Relaxed surfaces of CdZn2S3 (Cmc21)

Miller indices refer to the conventional cell with roughly a = 11.8 Å, b = 6.8 Å, c = 6.4 Å. A slab's termination, or an adsorbate's site, needn't be the most stable one. Unless it was free, the lattice is the bulk crystal's, which may come from another functional.

A (100) slab (4 Cd, 12 S and 8 Zn atoms), relaxed in r2SCAN+rVV10:
24
Lattice="6.3718 0 0 0 6.7705 0 0 0 24.4122" pbc="T T F"
S 4.038 2.239 7.07
S 0.852 4.531 7.07
Zn 6.139 2.677 7.702
Zn 2.953 4.094 7.702
Cd 3.248 1.155 9.19
Cd 0.062 5.616 9.19
S 0.696 1.3 9.288
S 3.882 5.47 9.288
Zn 0.029 2.29 11.302
S 4.063 2.308 11.328
S 0.877 4.463 11.328
Zn 3.215 4.48 11.302
S 0.877 1.077 13.084
Zn 3.215 1.095 13.11
Zn 0.029 5.676 13.11
S 4.063 5.693 13.084
S 3.882 2.085 15.125
S 0.696 4.686 15.125
Cd 0.062 2.23 15.222
Cd 3.248 4.54 15.222
Zn 2.953 0.709 16.71
Zn 6.139 6.062 16.71
S 0.852 1.146 17.343
S 4.038 5.624 17.343

A (110) slab (4 Cd, 12 S and 8 Zn atoms), relaxed in r2SCAN+rVV10 with the first 8 atoms held:
24
Lattice="6.3718 0 0 0 6.7672 0 0 0 24.408" pbc="T T F"
S 0.838 3.788 11.228
Zn 3.167 3.896 11.23
Cd 6.364 6.173 11.27
S 3.829 6.123 11.356
S 4.024 2.733 13.052
Zn 6.353 2.789 13.146
Zn 3.167 0.577 13.222
S 0.838 0.633 13.315
S 3.987 6.206 7.083
S 0.809 3.929 7.327
Zn 6.097 5.85 7.73
Zn 2.958 4.35 7.791
S 0.652 0.626 9.15
Cd 3.203 0.579 9.183
Zn 0.016 2.88 9.217
S 4.033 2.972 9.273
S 0.645 4.003 15.013
S 4.038 6.357 15.149
Cd 3.193 3.956 15.153
Zn 0.029 6.247 15.2
Zn 2.906 0.893 16.663
Cd 6.085 2.436 16.751
S 0.819 0.293 17.203
S 3.746 2.853 17.349

A (010) slab (8 Cd, 24 S and 16 Zn atoms), relaxed in r2SCAN+rVV10:
48
Lattice="6.3718 0 0 0 11.7191 0 0 0 25.8134" pbc="T T F"
S 3.98 2.094 7.031
S 3.98 9.625 7.031
S 3.736 5.86 7.213
Zn 6.039 1.969 7.79
Cd 6.073 5.86 7.815
Zn 6.039 9.75 7.79
Cd 3.269 0 8.207
S 0.696 0 8.298
Zn 3.262 3.88 8.291
Zn 3.262 7.839 8.291
S 0.884 3.766 8.487
S 0.884 7.953 8.487
S 4.073 3.779 10.527
S 4.073 7.94 10.527
S 3.878 0 10.732
Zn 0.031 3.862 10.68
Zn 0.031 7.857 10.68
Cd 0.043 0 10.786
Zn 3.241 1.989 11.749
S 0.697 5.86 11.662
Cd 3.24 5.86 11.689
Zn 3.241 9.73 11.749
S 0.908 2.092 11.892
S 0.908 9.627 11.892
S 4.094 2.092 13.922
S 4.094 9.627 13.922
Zn 0.055 1.989 14.065
Cd 0.054 5.86 14.124
Zn 0.055 9.73 14.065
S 3.883 5.86 14.151
Cd 3.229 0 15.027
S 0.692 0 15.081
Zn 3.217 3.862 15.134
Zn 3.217 7.857 15.134
S 0.887 3.779 15.287
S 0.887 7.94 15.287
S 4.07 3.766 17.327
S 4.07 7.953 17.327
S 3.882 0 17.515
Zn 0.076 3.88 17.523
Zn 0.076 7.839 17.523
Cd 0.083 0 17.607
Zn 2.853 1.969 18.024
Cd 2.887 5.86 17.999
Zn 2.853 9.75 18.024
S 0.55 5.86 18.601
S 0.794 2.094 18.782
S 0.794 9.625 18.782

A (310) slab (8 Cd, 24 S and 16 Zn atoms), relaxed in r2SCAN+rVV10:
48
Lattice="6.3718 0 0 0 11.725 0 0 0 25.8147" pbc="T T F"
S 0.788 2.792 7.033
S 0.54 6.965 7.009
S 0.796 10.742 7.246
Cd 2.839 6.894 7.745
Zn 2.852 2.831 7.787
Zn 2.908 10.783 7.863
Zn 0.089 0.966 8.242
S 4.067 0.97 8.284
Cd 0.069 4.845 8.273
Zn 0.075 8.821 8.286
S 3.879 4.743 8.49
S 4.07 8.928 8.496
S 0.702 1.091 10.535
S 0.888 8.656 10.521
Cd 3.237 1.01 10.724
S 0.88 4.879 10.738
Zn 3.211 4.874 10.742
Zn 3.215 8.75 10.686
Zn 0.048 6.83 11.681
S 4.081 6.827 11.652
Zn 0.056 2.96 11.75
Cd 0.068 10.698 11.76
S 4.095 3.063 11.896
S 3.9 10.605 11.898
S 0.909 2.782 13.919
S 0.714 6.965 13.917
Zn 3.242 2.885 14.064
Cd 3.254 6.872 14.054
Zn 3.234 10.74 14.134
S 0.895 10.743 14.163
Zn 0.025 0.971 15.073
S 4.066 0.966 15.077
Cd 0.051 4.835 15.091
Zn 0.03 8.82 15.129
S 3.888 4.754 15.28
S 4.074 8.914 15.294
S 0.693 1.102 17.325
S 0.884 8.642 17.319
Cd 3.255 1 17.542
S 0.881 4.875 17.53
Zn 3.261 8.749 17.528
Zn 3.275 4.879 17.572
Zn 6.038 3.014 18.027
Zn 6.093 6.787 17.952
Cd 6.025 10.676 18.07
S 3.982 6.828 18.569
S 3.974 3.053 18.781
S 3.726 10.605 18.805
